Relaxed structures: I4/mmm OsAl2(001) on I23 Bi12SiO20(100)

10 cells of OsAl2(001) on 1 of Bi12SiO20(100), with [130] along [001]; the film is strained by +1.1% and +1.1% in the plane and −0.6% along its normal. The learned potential PET-MAD placed the film on the substrate, for up to three pairs of terminations. DFT then relaxed up to 6 Å on each side of the interface, with the rest of the substrate held and the rest of the film rigid, and the same atoms of each slab alone.

The interface (120 Al, 48 Bi, 80 O, 60 Os and 4 Si atoms), relaxed in r2SCAN+rVV10:
312
Lattice="10.0701 0 0 0 10.0701 0 0 0 57.6" pbc="T T F"
O 1.05 0.925 6.593
O 9.021 9.145 6.598
Bi 1.942 2.804 7.296
Bi 8.13 7.266 7.3
O 3.871 2.192 7.369
O 6.205 7.884 7.372
Si 0.003 10.068 7.412
Bi 8.55 3.182 7.686
Bi 1.527 6.895 7.688
O 6.724 2.287 7.861
O 3.35 7.792 7.861
O 9.204 1.03 8.383
O 0.873 9.037 8.388
O 2.469 4.995 8.504
O 7.609 5.076 8.506
Bi 5.146 3.193 8.95
Bi 4.928 6.878 8.948
Bi 3.289 0.095 9.013
Bi 6.779 9.98 9.011
O 1.922 2.064 9.302
O 8.147 8.005 9.307
O 9.557 3.497 9.618
O 0.516 6.58 9.62
O 4.959 1.317 9.888
O 5.113 8.755 9.886
O 6.861 3.217 10.538
O 3.216 6.858 10.531
Bi 0.151 1.693 10.554
Bi 8.045 4.952 10.578
Bi 2.028 5.126 10.575
Bi 9.917 8.382 10.553
O 7.594 0.161 10.971
O 2.476 9.911 10.972
O 4.025 4.117 11.41
O 6.045 5.954 11.413
Bi 6.794 1.828 12.204
O 1.341 2.559 12.217
O 8.729 7.511 12.217
Bi 3.276 8.242 12.204
Si 5.035 5.035 12.35
Bi 3.276 1.828 12.495
O 8.729 2.559 12.483
O 1.341 7.511 12.483
Bi 6.794 8.242 12.495
O 5.988 4.082 13.302
O 4.082 5.988 13.302
O 2.476 0.133 13.69
O 7.594 9.937 13.69
Bi 1.828 4.889 14.108
Bi 8.242 5.181 14.108
Bi 9.924 1.759 14.177
Bi 0.146 8.312 14.177
O 3.048 3.048 14.337
O 7.022 7.022 14.337
O 5.168 1.341 14.826
O 4.902 8.729 14.826
O 0.133 3.695 14.909
O 9.937 6.376 14.909
O 8.083 1.987 15.398
O 1.987 8.083 15.398
Bi 6.863 0.146 15.626
Bi 4.889 3.276 15.557
Bi 5.181 6.794 15.557
Bi 3.207 9.924 15.626
O 7.511 4.902 16.044
O 2.559 5.168 16.044
O 0.953 0.953 16.432
O 9.117 9.117 16.432
Bi 8.312 3.207 17.239
Bi 1.759 6.863 17.239
O 3.695 2.476 17.252
O 6.376 7.594 17.252
Si 0 0 17.385
O 6.376 2.476 17.518
Bi 1.759 3.207 17.531
Bi 8.311 6.863 17.531
O 3.695 7.594 17.518
O 9.117 0.953 18.338
O 0.953 9.117 18.338
O 2.559 4.902 18.725
O 7.511 5.168 18.725
Bi 3.207 0.146 19.143
Bi 6.863 9.924 19.143
Bi 5.181 3.276 19.212
Bi 4.889 6.794 19.212
O 1.987 1.987 19.372
O 8.083 8.083 19.372
O 4.902 1.341 19.944
O 9.937 3.695 19.861
O 0.133 6.376 19.861
O 5.168 8.729 19.944
O 7.022 3.048 20.433
O 3.048 7.022 20.433
Bi 0.146 1.759 20.592
Bi 9.924 8.311 20.592
Bi 8.242 4.889 20.661
Bi 1.828 5.181 20.661
O 7.713 0.183 21.014
O 2.402 9.857 21.035
O 4.152 3.905 21.392
O 5.789 6.065 21.521
O 8.777 7.407 22.235
Bi 6.777 1.811 22.27
O 1.269 2.594 22.273
Bi 3.295 8.237 22.263
Si 4.881 4.998 22.361
Bi 6.915 8.315 22.401
Bi 3.088 1.662 22.6
O 1.41 7.447 22.895
O 8.542 2.794 23.006
O 3.676 5.762 23.196
O 5.897 4.26 23.438
O 7.768 0.014 23.635
O 2.133 10.031 23.757
O 4.955 8.976 24.142
O 5.441 1.517 24.318
O 3.127 3.031 24.317
O 6.986 7.398 24.42
Bi 2.011 4.801 24.504
Bi 0.771 8.532 24.584
Bi 8.118 5.669 24.664
Bi 9.365 1.983 24.787
Bi 5.182 3.379 25.323
Bi 6.434 10.013 25.299
Bi 4.85 7.162 25.405
O 7.608 2.503 25.948
O 0.34 3.61 25.882
O 2.299 7.691 25.893
O 9.463 6.651 25.955
O 3.354 4.937 26.113
O 6.557 5.418 26.108
Bi 3.042 0.566 26.176
Al 7.52 2.592 27.749
Al 0.339 3.641 27.69
Al 9.42 6.608 27.726
Al 2.286 7.656 27.703
Al 3.332 4.669 27.846
Al 1.09 0.527 27.916
Al 6.536 5.584 27.863
Al 5.396 8.606 27.897
Al 4.611 1.696 27.989
Al 8.449 9.63 27.967
Os 2.396 2.555 29.185
Os 8.453 4.599 29.237
Os 1.376 5.631 29.215
Os 4.403 6.615 29.245
Os 3.374 9.654 29.207
Os 6.445 0.587 29.293
Os 9.406 1.598 29.276
Os 5.426 3.65 29.263
Os 7.439 7.639 29.262
Os 0.35 8.6 29.271
Al 1.375 0.567 30.524
Al 4.403 1.588 30.546
Al 7.413 2.622 30.523
Al 0.401 3.606 30.469
Al 3.374 4.59 30.496
Al 6.439 5.635 30.525
Al 9.428 6.593 30.503
Al 2.404 7.637 30.472
Al 5.396 8.641 30.522
Al 8.442 9.643 30.581
Al 6.42 0.587 31.974
Al 9.439 1.614 31.969
Al 2.379 2.597 31.967
Al 5.407 3.623 31.967
Al 8.447 4.601 31.968
Al 1.384 5.619 31.958
Al 4.397 6.616 31.958
Al 7.426 7.624 31.974
Al 0.386 8.607 31.971
Al 3.389 9.632 31.964
Os 1.383 0.581 33.311
Os 4.404 1.587 33.311
Os 7.425 2.595 33.311
Os 0.376 3.602 33.311
Os 3.397 4.609 33.311
Os 6.418 5.615 33.311
Os 9.439 6.622 33.311
Os 2.39 7.63 33.311
Os 5.411 8.637 33.311
Os 8.432 9.644 33.311
Al 6.417 0.581 34.644
Al 9.438 1.588 34.644
Al 2.389 2.595 34.644
Al 5.41 3.602 34.644
Al 8.431 4.609 34.644
Al 1.382 5.616 34.644
Al 4.403 6.623 34.644
Al 7.424 7.63 34.644
Al 0.375 8.637 34.644
Al 3.396 9.644 34.644
Al 1.382 0.581 36.094
Al 4.403 1.588 36.094
Al 7.424 2.595 36.094
Al 0.375 3.602 36.094
Al 3.396 4.609 36.094
Al 6.417 5.616 36.094
Al 9.438 6.623 36.094
Al 2.389 7.63 36.094
Al 5.41 8.637 36.094
Al 8.431 9.644 36.094
Os 6.418 0.581 37.427
Os 9.439 1.587 37.427
Os 2.39 2.595 37.427
Os 5.411 3.602 37.427
Os 8.432 4.609 37.427
Os 1.383 5.615 37.427
Os 4.404 6.622 37.427
Os 7.425 7.63 37.427
Os 0.376 8.637 37.427
Os 3.397 9.644 37.427
Al 1.382 0.581 38.76
Al 4.403 1.588 38.76
Al 7.424 2.595 38.76
Al 0.375 3.602 38.76
Al 3.396 4.609 38.76
Al 6.417 5.616 38.76
Al 9.438 6.623 38.76
Al 2.389 7.63 38.76
Al 5.41 8.637 38.76
Al 8.431 9.644 38.76
Al 6.417 0.581 40.21
Al 9.438 1.588 40.21
Al 2.389 2.595 40.21
Al 5.41 3.602 40.21
Al 8.431 4.609 40.21
Al 1.382 5.616 40.21
Al 4.403 6.623 40.21
Al 7.424 7.63 40.21
Al 0.375 8.637 40.21
Al 3.396 9.644 40.21
Os 1.383 0.581 41.544
Os 4.404 1.587 41.544
Os 7.425 2.595 41.544
Os 0.376 3.602 41.544
Os 3.397 4.609 41.544
Os 6.418 5.615 41.544
Os 9.439 6.622 41.544
Os 2.39 7.63 41.544
Os 5.411 8.637 41.544
Os 8.432 9.644 41.544
Al 6.417 0.581 42.876
Al 9.438 1.588 42.876
Al 2.389 2.595 42.876
Al 5.41 3.602 42.876
Al 8.431 4.609 42.876
Al 1.382 5.616 42.876
Al 4.403 6.623 42.876
Al 7.424 7.63 42.876
Al 0.375 8.637 42.876
Al 3.396 9.644 42.876
Al 1.382 0.581 44.327
Al 4.403 1.588 44.327
Al 7.424 2.595 44.327
Al 0.375 3.602 44.327
Al 3.396 4.609 44.327
Al 6.417 5.616 44.327
Al 9.438 6.623 44.327
Al 2.389 7.63 44.327
Al 5.41 8.637 44.327
Al 8.431 9.644 44.327
Os 6.418 0.581 45.66
Os 9.439 1.587 45.66
Os 2.39 2.595 45.66
Os 5.411 3.602 45.66
Os 8.432 4.609 45.66
Os 1.383 5.615 45.66
Os 4.404 6.622 45.66
Os 7.425 7.63 45.66
Os 0.376 8.637 45.66
Os 3.397 9.644 45.66
Al 1.382 0.581 46.96
Al 4.403 1.588 46.96
Al 7.424 2.595 46.96
Al 0.375 3.602 46.96
Al 3.396 4.609 46.96
Al 6.417 5.616 46.96
Al 9.438 6.623 46.96
Al 2.389 7.63 46.96
Al 5.41 8.637 46.96
Al 8.431 9.644 46.96
Al 6.418 0.582 48.413
Al 9.439 1.589 48.413
Al 2.389 2.596 48.413
Al 5.41 3.603 48.413
Al 8.432 4.61 48.413
Al 1.382 5.617 48.413
Al 4.404 6.624 48.413
Al 7.425 7.631 48.413
Al 0.375 8.638 48.413
Al 3.397 9.645 48.413
Os 1.383 0.581 49.732
Os 4.404 1.587 49.732
Os 7.425 2.595 49.732
Os 0.376 3.602 49.732
Os 3.397 4.609 49.732
Os 6.418 5.615 49.732
Os 9.439 6.622 49.732
Os 2.39 7.63 49.732
Os 5.411 8.636 49.732
Os 8.432 9.643 49.732
Al 6.417 0.582 51.022
Al 9.438 1.589 51.022
Al 2.389 2.596 51.022
Al 5.41 3.603 51.022
Al 8.431 4.61 51.022
Al 1.382 5.617 51.022
Al 4.403 6.624 51.022
Al 7.424 7.631 51.022
Al 0.375 8.639 51.022
Al 3.396 9.645 51.022

The strained slab of I4/mmm OsAl2(001) alone (120 Al and 60 Os atoms), relaxed in r2SCAN+rVV10:
180
Lattice="10.0701 0 0 0 10.0701 0 0 0 38.4" pbc="T T F"
Al 1.395 0.563 7.615
Al 4.416 1.57 7.615
Al 7.437 2.577 7.615
Al 0.388 3.584 7.615
Al 3.409 4.591 7.615
Al 6.43 5.598 7.615
Al 9.451 6.605 7.615
Al 2.402 7.612 7.615
Al 5.423 8.619 7.615
Al 8.444 9.626 7.615
Os 6.43 0.563 8.95
Os 9.451 1.57 8.95
Os 2.402 2.577 8.95
Os 5.423 3.584 8.95
Os 8.444 4.591 8.951
Os 1.395 5.598 8.95
Os 4.416 6.605 8.95
Os 7.437 7.612 8.95
Os 0.388 8.619 8.95
Os 3.409 9.626 8.951
Al 1.395 0.563 10.257
Al 4.416 1.57 10.257
Al 7.437 2.577 10.257
Al 0.388 3.584 10.257
Al 3.409 4.591 10.257
Al 6.43 5.598 10.257
Al 9.451 6.605 10.257
Al 2.402 7.612 10.257
Al 5.423 8.619 10.257
Al 8.444 9.626 10.257
Al 6.431 0.563 11.698
Al 9.452 1.57 11.698
Al 2.403 2.577 11.698
Al 5.424 3.584 11.698
Al 8.445 4.591 11.698
Al 1.396 5.598 11.698
Al 4.417 6.605 11.698
Al 7.438 7.612 11.698
Al 0.389 8.619 11.698
Al 3.41 9.626 11.698
Os 1.396 0.563 13.026
Os 4.417 1.57 13.026
Os 7.438 2.577 13.026
Os 0.389 3.584 13.026
Os 3.41 4.591 13.026
Os 6.431 5.598 13.026
Os 9.452 6.605 13.026
Os 2.403 7.612 13.026
Os 5.424 8.619 13.026
Os 8.445 9.626 13.026
Al 6.43 0.563 14.359
Al 9.451 1.57 14.359
Al 2.402 2.577 14.359
Al 5.423 3.584 14.359
Al 8.444 4.591 14.359
Al 1.395 5.598 14.359
Al 4.416 6.605 14.359
Al 7.437 7.612 14.359
Al 0.388 8.619 14.359
Al 3.409 9.626 14.359
Al 1.395 0.564 15.809
Al 4.416 1.57 15.809
Al 7.437 2.577 15.809
Al 0.388 3.584 15.809
Al 3.409 4.591 15.809
Al 6.43 5.598 15.809
Al 9.451 6.606 15.809
Al 2.402 7.612 15.809
Al 5.423 8.619 15.809
Al 8.444 9.627 15.809
Os 6.431 0.563 17.142
Os 9.452 1.57 17.142
Os 2.403 2.577 17.142
Os 5.424 3.584 17.142
Os 8.445 4.591 17.142
Os 1.396 5.598 17.142
Os 4.417 6.605 17.142
Os 7.438 7.612 17.142
Os 0.389 8.619 17.142
Os 3.41 9.626 17.142
Al 1.395 0.563 18.475
Al 4.416 1.57 18.475
Al 7.437 2.577 18.475
Al 0.388 3.584 18.475
Al 3.409 4.591 18.475
Al 6.43 5.598 18.475
Al 9.451 6.605 18.475
Al 2.402 7.612 18.475
Al 5.423 8.619 18.475
Al 8.444 9.626 18.475
Al 6.43 0.564 19.925
Al 9.451 1.57 19.925
Al 2.402 2.577 19.925
Al 5.423 3.584 19.925
Al 8.444 4.591 19.925
Al 1.395 5.598 19.925
Al 4.416 6.606 19.925
Al 7.437 7.612 19.925
Al 0.388 8.619 19.925
Al 3.409 9.627 19.925
Os 1.396 0.563 21.259
Os 4.417 1.57 21.259
Os 7.438 2.577 21.259
Os 0.389 3.584 21.259
Os 3.41 4.591 21.259
Os 6.431 5.598 21.259
Os 9.452 6.605 21.259
Os 2.403 7.612 21.259
Os 5.424 8.619 21.259
Os 8.445 9.626 21.259
Al 6.43 0.563 22.591
Al 9.451 1.57 22.591
Al 2.402 2.577 22.591
Al 5.423 3.584 22.591
Al 8.444 4.591 22.591
Al 1.395 5.598 22.591
Al 4.416 6.605 22.591
Al 7.437 7.612 22.591
Al 0.388 8.619 22.591
Al 3.409 9.626 22.591
Al 1.395 0.564 24.041
Al 4.416 1.57 24.041
Al 7.437 2.577 24.041
Al 0.388 3.584 24.041
Al 3.409 4.591 24.041
Al 6.43 5.598 24.041
Al 9.451 6.606 24.041
Al 2.402 7.612 24.041
Al 5.423 8.619 24.041
Al 8.444 9.627 24.041
Os 6.431 0.563 25.375
Os 9.452 1.57 25.375
Os 2.403 2.577 25.375
Os 5.424 3.584 25.375
Os 8.445 4.591 25.375
Os 1.396 5.598 25.375
Os 4.417 6.605 25.375
Os 7.438 7.612 25.375
Os 0.389 8.619 25.375
Os 3.41 9.626 25.375
Al 1.395 0.564 26.675
Al 4.416 1.571 26.675
Al 7.437 2.578 26.675
Al 0.388 3.585 26.675
Al 3.409 4.592 26.675
Al 6.43 5.599 26.675
Al 9.451 6.606 26.675
Al 2.402 7.613 26.675
Al 5.423 8.62 26.675
Al 8.444 9.627 26.675
Al 6.43 0.564 28.128
Al 9.451 1.571 28.128
Al 2.402 2.578 28.128
Al 5.423 3.586 28.128
Al 8.444 4.593 28.128
Al 1.395 5.599 28.128
Al 4.416 6.606 28.128
Al 7.437 7.613 28.128
Al 0.388 8.62 28.128
Al 3.409 9.627 28.128
Os 1.396 0.563 29.447
Os 4.417 1.57 29.447
Os 7.438 2.577 29.447
Os 0.389 3.584 29.447
Os 3.41 4.591 29.447
Os 6.431 5.598 29.447
Os 9.452 6.605 29.447
Os 2.403 7.612 29.447
Os 5.424 8.619 29.447
Os 8.445 9.626 29.447
Al 6.43 0.565 30.737
Al 9.451 1.572 30.737
Al 2.402 2.579 30.737
Al 5.423 3.586 30.737
Al 8.444 4.593 30.737
Al 1.395 5.6 30.737
Al 4.416 6.607 30.737
Al 7.437 7.614 30.737
Al 0.388 8.621 30.737
Al 3.409 9.628 30.737

The interface (120 Al, 48 Bi, 80 O, 60 Os and 4 Si atoms), relaxed in r2SCAN+rVV10:
312
Lattice="10.0701 0 0 0 10.0701 0 0 0 57.6" pbc="T T F"
O 3.43 5.036 6.716
O 6.629 5.035 6.709
Bi 3.247 0.26 7.213
Bi 5.091 3.385 7.157
Bi 4.966 6.693 7.157
Bi 6.817 9.823 7.208
O 2.206 2.104 7.534
O 7.863 7.978 7.519
O 0.202 6.356 7.641
O 9.871 3.733 7.657
O 4.95 1.27 7.88
O 5.116 8.808 7.871
Bi 8.121 4.931 8.219
Bi 1.935 5.154 8.224
O 6.984 3.032 8.353
O 3.082 7.051 8.351
Bi 0.284 1.905 8.466
Bi 9.781 8.179 8.459
O 7.598 0.174 9.079
O 2.467 9.903 9.082
O 4.301 3.952 9.188
O 5.77 6.122 9.184
Bi 6.812 1.932 10.184
O 1.314 2.554 10.232
Si 5.035 5.039 10.2
O 8.752 7.517 10.224
Bi 3.257 8.147 10.185
Bi 3.248 1.754 10.489
O 8.755 2.581 10.484
O 1.312 7.495 10.479
Bi 6.82 8.319 10.489
O 3.986 5.856 11.145
O 6.081 4.226 11.153
O 2.44 0.165 11.714
O 7.633 9.905 11.715
Bi 1.828 4.889 12.09
Bi 8.242 5.181 12.09
Bi 9.924 1.759 12.159
Bi 0.146 8.312 12.159
O 3.048 3.048 12.319
O 7.022 7.022 12.319
O 5.168 1.341 12.807
O 4.902 8.729 12.807
O 0.133 3.695 12.891
O 9.937 6.376 12.891
O 8.083 1.987 13.379
O 1.987 8.083 13.379
Bi 4.889 3.276 13.539
Bi 5.181 6.794 13.539
Bi 6.863 0.146 13.608
Bi 3.207 9.924 13.608
O 7.511 4.902 14.026
O 2.559 5.168 14.026
O 0.953 0.953 14.414
O 9.117 9.117 14.414
O 3.695 2.476 15.233
Bi 8.312 3.207 15.221
Bi 1.759 6.863 15.221
O 6.376 7.594 15.233
Si 0 0 15.367
O 6.376 2.476 15.5
Bi 1.759 3.207 15.512
Bi 8.311 6.863 15.512
O 3.695 7.594 15.5
O 9.117 0.953 16.319
O 0.953 9.117 16.319
O 2.559 4.902 16.707
O 7.511 5.168 16.707
Bi 3.207 0.146 17.125
Bi 6.863 9.924 17.125
Bi 5.181 3.276 17.194
Bi 4.889 6.794 17.194
O 1.987 1.987 17.354
O 8.083 8.083 17.354
O 9.937 3.695 17.842
O 0.133 6.376 17.842
O 4.902 1.341 17.925
O 5.168 8.729 17.925
O 7.022 3.048 18.414
O 3.048 7.022 18.414
Bi 0.146 1.759 18.574
Bi 8.242 4.889 18.643
Bi 1.828 5.181 18.643
Bi 9.924 8.311 18.574
O 7.594 0.133 19.061
O 2.476 9.937 19.061
O 4.082 4.082 19.449
O 5.988 5.988 19.449
Bi 6.794 1.828 20.256
O 1.341 2.559 20.268
O 8.729 7.511 20.268
Bi 3.276 8.242 20.256
Si 5.035 5.035 20.401
Bi 3.276 1.828 20.547
O 8.729 2.559 20.535
O 1.341 7.511 20.535
Bi 6.794 8.242 20.547
O 6.025 4.105 21.322
O 4.139 5.985 21.423
O 2.39 0.122 21.703
O 7.391 9.966 21.789
Bi 8.223 5.155 21.997
Bi 0.118 1.843 22.088
Bi 0.111 8.373 22.13
Bi 1.92 4.879 22.21
O 2.808 2.943 22.413
O 6.932 6.985 22.37
O 0.007 3.771 22.841
O 4.788 1.043 22.897
O 9.816 6.441 22.874
O 4.675 8.523 23.08
O 1.875 8.093 23.368
Bi 5.099 6.527 23.594
O 6.894 2.165 23.715
Bi 3.072 9.898 23.732
Bi 6.489 9.99 23.72
O 7.677 4.936 24.031
O 2.915 5.525 23.956
O 8.957 8.771 24.197
O 10.022 1.163 24.28
Bi 4.786 2.774 24.296
Bi 8.64 6.691 25.091
Si 9.55 9.972 25.147
Bi 8.065 3.107 25.176
Bi 1.873 6.957 25.267
O 4.83 1.165 25.725
O 6.727 7.205 25.784
O 3.695 7.881 25.784
O 6.142 3.781 25.928
O 8.257 0.379 26.024
Bi 1.305 3.804 25.986
O 0.7 9.31 26.001
Al 4.881 1.021 27.509
Al 6.758 7.158 27.574
Al 3.926 8.088 27.561
Al 7.909 0.078 27.726
Al 5.926 4.052 27.66
Al 1.942 1.931 27.826
Al 2.985 5.05 27.791
Al 9.928 6.059 27.838
Al 0.886 9.155 27.752
Al 9.002 3.039 27.946
Os 5.914 9.118 29.035
Os 2.908 0.01 29.113
Os 6.932 2.055 29.144
Os 7.942 5.073 29.126
Os 4.932 6.055 29.088
Os 1.892 7.074 29.091
Os 8.938 8.112 29.123
Os 9.958 1.033 29.215
Os 3.935 3.037 29.16
Os 0.925 4.043 29.176
Al 4.924 1.012 30.349
Al 6.921 7.109 30.336
Al 3.932 8.076 30.336
Al 7.906 0.024 30.398
Al 1.924 2.021 30.446
Al 5.936 4.068 30.388
Al 2.932 5.077 30.416
Al 9.957 6.089 30.425
Al 0.903 9.066 30.411
Al 8.931 3.064 30.482
Al 2.929 0.003 31.847
Al 3.935 3.041 31.848
Al 7.922 5.095 31.849
Al 4.94 6.087 31.844
Al 8.932 8.097 31.845
Al 5.914 9.092 31.846
Al 9.953 1.018 31.857
Al 6.905 2.034 31.851
Al 0.908 4.062 31.858
Al 1.919 7.086 31.852
Os 7.943 0.03 33.196
Os 4.922 1.037 33.196
Os 1.901 2.044 33.196
Os 8.95 3.051 33.196
Os 5.929 4.058 33.196
Os 2.908 5.065 33.196
Os 9.957 6.072 33.196
Os 6.936 7.079 33.196
Os 3.915 8.086 33.196
Os 0.894 9.093 33.196
Al 2.907 0.03 34.528
Al 9.956 1.037 34.528
Al 6.935 2.044 34.528
Al 3.914 3.051 34.528
Al 0.893 4.058 34.528
Al 7.942 5.065 34.528
Al 4.921 6.072 34.528
Al 1.9 7.079 34.528
Al 8.949 8.086 34.528
Al 5.928 9.093 34.528
Al 7.943 0.03 35.978
Al 4.922 1.037 35.978
Al 1.901 2.044 35.978
Al 8.95 3.051 35.978
Al 5.929 4.058 35.978
Al 2.908 5.065 35.978
Al 9.957 6.072 35.978
Al 6.936 7.079 35.978
Al 3.915 8.086 35.978
Al 0.893 9.093 35.978
Os 2.908 0.03 37.312
Os 9.957 1.037 37.312
Os 6.936 2.044 37.312
Os 3.915 3.051 37.312
Os 0.894 4.058 37.312
Os 7.943 5.065 37.312
Os 4.922 6.072 37.312
Os 1.901 7.079 37.312
Os 8.95 8.086 37.312
Os 5.929 9.093 37.312
Al 7.942 0.03 38.644
Al 4.921 1.037 38.644
Al 1.9 2.044 38.644
Al 8.949 3.051 38.644
Al 5.928 4.058 38.644
Al 2.907 5.065 38.644
Al 9.956 6.072 38.644
Al 6.935 7.079 38.644
Al 3.914 8.086 38.644
Al 0.893 9.093 38.644
Al 2.908 0.03 40.095
Al 9.957 1.037 40.095
Al 6.936 2.044 40.095
Al 3.915 3.051 40.095
Al 0.893 4.058 40.095
Al 7.943 5.065 40.095
Al 4.922 6.072 40.095
Al 1.901 7.079 40.095
Al 8.95 8.086 40.095
Al 5.929 9.093 40.095
Os 7.943 0.03 41.428
Os 4.922 1.037 41.428
Os 1.901 2.044 41.428
Os 8.95 3.051 41.428
Os 5.929 4.058 41.428
Os 2.908 5.065 41.428
Os 9.957 6.072 41.428
Os 6.936 7.079 41.428
Os 3.915 8.086 41.428
Os 0.894 9.093 41.428
Al 2.907 0.03 42.76
Al 9.956 1.037 42.76
Al 6.935 2.044 42.76
Al 3.914 3.051 42.76
Al 0.893 4.058 42.76
Al 7.942 5.065 42.76
Al 4.921 6.072 42.76
Al 1.9 7.079 42.76
Al 8.949 8.086 42.76
Al 5.928 9.093 42.76
Al 7.943 0.03 44.211
Al 4.922 1.037 44.211
Al 1.901 2.044 44.211
Al 8.95 3.051 44.211
Al 5.929 4.058 44.211
Al 2.908 5.065 44.211
Al 9.957 6.072 44.211
Al 6.936 7.079 44.211
Al 3.915 8.086 44.211
Al 0.893 9.093 44.211
Os 2.908 0.03 45.544
Os 9.957 1.037 45.544
Os 6.936 2.044 45.544
Os 3.915 3.051 45.544
Os 0.894 4.058 45.544
Os 7.943 5.065 45.544
Os 4.922 6.072 45.544
Os 1.901 7.079 45.544
Os 8.95 8.086 45.544
Os 5.929 9.093 45.544
Al 7.942 0.029 46.844
Al 4.921 1.036 46.844
Al 1.9 2.043 46.844
Al 8.949 3.05 46.844
Al 5.928 4.057 46.844
Al 2.907 5.064 46.844
Al 9.956 6.071 46.844
Al 6.935 7.078 46.844
Al 3.914 8.085 46.844
Al 0.893 9.092 46.844
Al 2.908 0.029 48.297
Al 9.957 1.036 48.297
Al 6.936 2.043 48.297
Al 3.915 3.05 48.297
Al 0.894 4.057 48.297
Al 7.943 5.064 48.297
Al 4.922 6.071 48.297
Al 1.901 7.078 48.297
Al 8.95 8.085 48.297
Al 5.929 9.092 48.297
Os 7.943 0.03 49.616
Os 4.922 1.037 49.616
Os 1.901 2.044 49.616
Os 8.95 3.051 49.616
Os 5.929 4.058 49.616
Os 2.908 5.065 49.616
Os 9.957 6.072 49.616
Os 6.936 7.079 49.616
Os 3.915 8.086 49.616
Os 0.894 9.093 49.616
Al 2.907 0.028 50.906
Al 9.956 1.035 50.906
Al 6.935 2.042 50.906
Al 3.914 3.049 50.906
Al 0.893 4.056 50.906
Al 7.942 5.063 50.906
Al 4.921 6.07 50.906
Al 1.9 7.077 50.906
Al 8.949 8.084 50.906
Al 5.928 9.091 50.906
